Relaxed surfaces of Mg3B2N4 (I213)

Miller indices refer to the conventional cell with roughly a = 7.5 Å. A slab's termination, or an adsorbate's site, needn't be the most stable one. Unless it was free, the lattice is the bulk crystal's, which may come from another functional.

A (111) slab (20 B, 30 Mg and 40 N atoms), relaxed in r2SCAN with the first 36 atoms held:
90
Lattice="10.8756 0 0 5.4378 9.4185 0 0 0 26.569" pbc="T T F"
Mg 12.235 4.677 11.329
Mg 8.809 5.902 11.329
Mg 11.583 8.257 11.329
N 10.876 6.279 11.6
N 11.009 3.062 11.852
N 8.023 7.771 11.852
N 13.594 8.003 11.852
N 5.438 3.14 12.071
B 9.906 3.699 12.302
B 13.594 6.73 12.302
B 9.126 8.408 12.302
Mg 4.078 1.602 12.484
Mg 7.449 2.731 12.484
Mg 4.786 5.086 12.484
N 8.812 4.331 12.749
N 13.594 5.466 12.749
N 10.22 9.04 12.749
B 10.876 6.279 12.94
Mg 11.583 1.978 13.549
Mg 6.797 7.817 13.549
Mg 14.247 9.042 13.549
N 0 0 13.82
N 8.023 1.492 14.072
N 2.719 1.724 14.072
N 5.572 6.202 14.072
N 10.876 6.279 14.291
B 2.719 0.451 14.522
B 9.126 2.129 14.522
B 4.469 6.839 14.522
Mg 9.516 4.741 14.704
Mg 12.887 5.871 14.704
Mg 10.223 8.225 14.704
N 10.22 2.761 14.969
N 14.25 7.47 14.969
N 8.157 8.606 14.969
B 0 0 15.16
N 14.238 9.175 8.601
B 10.049 0.074 8.892
Mg 7.3 1.001 9.205
Mg 3.437 2.761 9.315
Mg 6.126 5.031 9.306
N 5.446 3.117 9.38
N 0.302 0.324 9.585
N 13.394 4.459 9.695
N 8.037 4.935 9.734
N 11.156 9.357 9.733
B 3.571 5.226 9.928
B 4.574 0.507 10.022
B 8.168 3.645 10.017
Mg 14.59 7.805 10.085
N 4.636 6.007 10.255
N 3.402 1.09 10.411
Mg 10.243 1.893 10.437
N 8.281 2.357 10.427
Mg 7.391 9.136 10.42
B 5.479 3.08 10.708
Mg 6.785 1.523 15.728
Mg 3.365 2.78 15.729
Mg 6.165 5.114 15.729
N 5.438 3.14 16.021
N 13.508 4.639 16.299
N 8.139 4.82 16.3
N 10.98 9.378 16.301
N 5.437 9.418 16.509
B 4.415 0.574 16.717
B 8.171 3.536 16.717
B 3.727 5.308 16.716
Mg 10.277 1.983 16.952
Mg 14.894 7.909 16.953
Mg 7.454 8.944 16.952
N 3.335 1.235 17.166
N 8.138 2.271 17.166
N 4.84 5.913 17.166
B 5.438 3.139 17.349
Mg 12.544 4.42 18.158
Mg 8.434 5.764 18.159
Mg 11.651 8.653 18.16
N 10.984 3.275 18.363
N 8.222 7.687 18.364
N 13.421 7.873 18.364
N 5.438 3.14 18.719
Mg 4.187 1.507 19.019
Mg 7.477 2.874 19.019
B 9.925 3.784 19.004
Mg 4.649 5.039 19.018
B 13.511 6.701 19.005
B 9.191 8.35 19.005
N 8.77 4.278 19.48
N 13.662 5.454 19.479
N 10.196 9.104 19.481

A (110) slab (16 B, 24 Mg and 32 N atoms), relaxed in r2SCAN:
72
Lattice="7.6902 0 0 0 10.8756 0 0 0 25.1956" pbc="T T F"
Mg 5.705 6.12 8.028
Mg 1.912 0.74 8.11
Mg 6.212 0.152 8.298
B 5.192 3.339 8.338
N 4.578 4.512 8.342
N 5.57 8.123 8.44
B 1.108 9.173 8.414
N 0.381 10.332 8.424
N 5.915 2.185 8.549
N 1.739 2.631 8.476
N 1.927 8.153 8.572
Mg 7.674 3.329 9.15
N 7.26 5.411 9.179
Mg 3.762 8.723 9.181
N 3.52 10.872 9.205
B 2.582 2.753 9.487
B 6.407 8.153 9.489
Mg 1.001 6.812 9.783
Mg 4.793 1.51 10.16
B 6.486 5.405 10.27
B 2.741 10.844 10.303
Mg 3.888 4.785 10.383
N 3.359 2.806 10.606
N 7.217 8.151 10.567
Mg 0.122 10.117 10.67
N 5.924 0.084 11.168
N 0.481 3.416 11.236
B 1.272 4.502 11.18
N 2.063 5.598 11.151
N 4.325 8.787 11.242
B 5.126 9.853 11.207
N 5.664 5.426 11.341
N 1.92 0.006 11.375
Mg 1.931 2.066 11.909
Mg 5.802 7.422 11.969
Mg 6.729 4.111 12.557
Mg 2.884 9.466 12.595
Mg 5.777 0.635 13.242
Mg 1.957 6.154 13.183
N 5.765 2.694 13.776
N 1.82 8.15 13.81
B 1.281 3.723 13.944
N 0.48 4.789 13.908
N 4.327 10.161 13.914
N 2.079 2.617 13.981
N 5.909 7.978 14
B 5.119 9.074 13.971
Mg 3.968 3.458 14.482
N 7.207 10.77 14.543
N 3.373 5.425 14.583
B 6.586 2.732 14.848
Mg 0.045 8.791 14.769
B 2.642 8.171 14.881
Mg 0.95 1.191 14.993
Mg 4.847 6.764 15.368
B 2.563 5.422 15.662
B 6.43 10.823 15.662
N 7.366 2.704 15.945
Mg 7.608 4.853 15.97
N 3.417 8.165 15.971
Mg 3.831 10.247 16.001
N 2.072 0.517 16.603
N 5.773 5.423 16.579
N 5.587 0.069 16.673
N 4.229 3.242 16.726
B 4.955 4.402 16.737
N 1.727 5.453 16.711
N 0.736 9.065 16.809
B 1.35 10.239 16.813
Mg 2.37 2.55 16.856
Mg 5.759 1.959 17.043
Mg 1.861 7.456 17.123

A (211) slab (16 B, 24 Mg and 32 N atoms), relaxed in r2SCAN with the first 27 atoms held:
72
Lattice="6.6599 0 0 0 10.8756 0 0 0 27.3636" pbc="T T F"
Mg 1.687 4.731 11.538
Mg 4.972 0.652 11.57
N 4.172 7.501 11.568
N 1.274 2.719 11.947
N 5.243 2.719 11.947
B 6.583 2.719 11.947
N 1.055 8.291 11.869
B 5.946 5.438 12.397
B 1.506 7.187 12.506
N 1.952 6.094 13.138
N 5.495 10.742 13.439
Mg 3.907 6.797 13.548
Mg 0.533 9.516 13.485
N 5.495 5.438 13.671
Mg 1.687 2.067 13.893
Mg 4.972 3.426 13.925
B 5.946 0.969 14.076
N 1.952 0 14.273
N 6.392 2.063 14.707
Mg 0.533 6.09 14.709
Mg 3.907 10.168 14.678
N 3.275 2.853 15.009
N 0.803 8.157 15.086
B 2.143 8.157 15.086
N 3.494 8.157 15.086
B 1.506 0 15.537
B 3.726 1.75 15.646
N 1.096 10.648 7.218
Mg 2.69 9.482 7.313
B 1.489 0.978 7.664
Mg 3.887 1.873 7.841
N 3.388 7.663 7.877
N 4.182 10.694 8.053
N 1.979 2.084 8.257
B 4.669 7.854 8.311
Mg 6.197 10.115 8.391
Mg 2.704 5.975 8.511
N 5.312 2.809 8.806
N 5.88 8.1 8.789
B 3.743 10.742 9.308
B 5.903 1.753 9.364
N 6.393 0.66 9.998
Mg 1.66 1.415 10.244
Mg 5 4.055 10.333
N 3.255 5.32 10.295
N 3.256 10.84 10.567
Mg 6.136 7.509 10.683
B 3.718 6.431 10.914
N 6.393 5.454 11.137
Mg 2.816 8.967 11.097
N 4.256 0.673 16.222
Mg 2.706 4.302 16.282
N 0.918 5.282 16.55
Mg 6.198 1.405 16.754
N 1.144 10.872 16.841
Mg 3.815 7.411 17.104
Mg 0.389 8.853 17.073
B 1.359 6.399 17.182
N 4.024 5.246 17.466
Mg 3.012 0.358 17.765
N 1.832 7.463 17.84
N 5.309 8.391 18.018
Mg 5.948 4.793 18.063
N 6.072 2.654 18.509
B 3.289 5.007 18.584
B 4.77 2.303 18.803
B 5.688 7.389 18.838
N 3.475 1.927 18.924
Mg 1.702 2.921 19.311
N 2.4 4.767 19.543
N 6.104 6.303 19.498
Mg 1.378 6.464 19.638

A (100) slab (12 B, 18 Mg and 24 N atoms), relaxed in r2SCAN:
54
Lattice="7.6902 0 0 0 7.6902 0 0 0 25.8553" pbc="T T F"
Mg 3.772 1.921 7.701
N 4.143 3.942 7.68
N 3.405 7.591 7.681
B 4.962 4.794 8.24
B 2.587 6.739 8.241
Mg 7.62 5.766 8.576
N 5.737 5.648 9.031
N 1.812 5.884 9.033
N 5.683 1.667 9.174
N 1.87 2.175 9.175
Mg 2.783 4.014 9.269
Mg 4.768 7.52 9.268
B 2.56 1.293 9.915
B 4.992 2.55 9.915
Mg 7.621 1.922 9.975
N 3.307 0.457 10.678
N 4.246 3.385 10.677
Mg 5.691 4.779 11.009
Mg 1.86 6.754 11.01
N 0.38 0.475 11.472
N 7.172 3.37 11.472
Mg 3.776 1.922 12.116
B 1.149 1.246 12.259
B 6.403 2.599 12.259
N 1.908 5.674 12.781
N 5.644 5.861 12.78
Mg 6.62 0 12.928
Mg 0.932 3.845 12.928
N 5.644 1.829 13.075
N 1.908 2.016 13.074
B 6.403 5.091 13.596
B 1.149 6.444 13.596
Mg 3.776 5.768 13.739
N 7.172 4.321 14.384
N 0.38 7.215 14.383
Mg 1.86 0.936 14.846
Mg 5.691 2.911 14.846
N 4.246 4.305 15.178
N 3.307 7.233 15.177
B 4.992 5.14 15.941
Mg 7.621 5.769 15.88
B 2.56 6.398 15.94
Mg 4.768 0.171 16.588
Mg 2.783 3.676 16.586
N 1.87 5.515 16.681
N 5.683 6.023 16.681
N 1.812 1.806 16.823
N 5.737 2.042 16.824
Mg 7.62 1.924 17.279
B 2.587 0.951 17.614
B 4.962 2.896 17.615
N 3.405 0.1 18.174
N 4.143 3.749 18.175
Mg 3.772 5.769 18.154
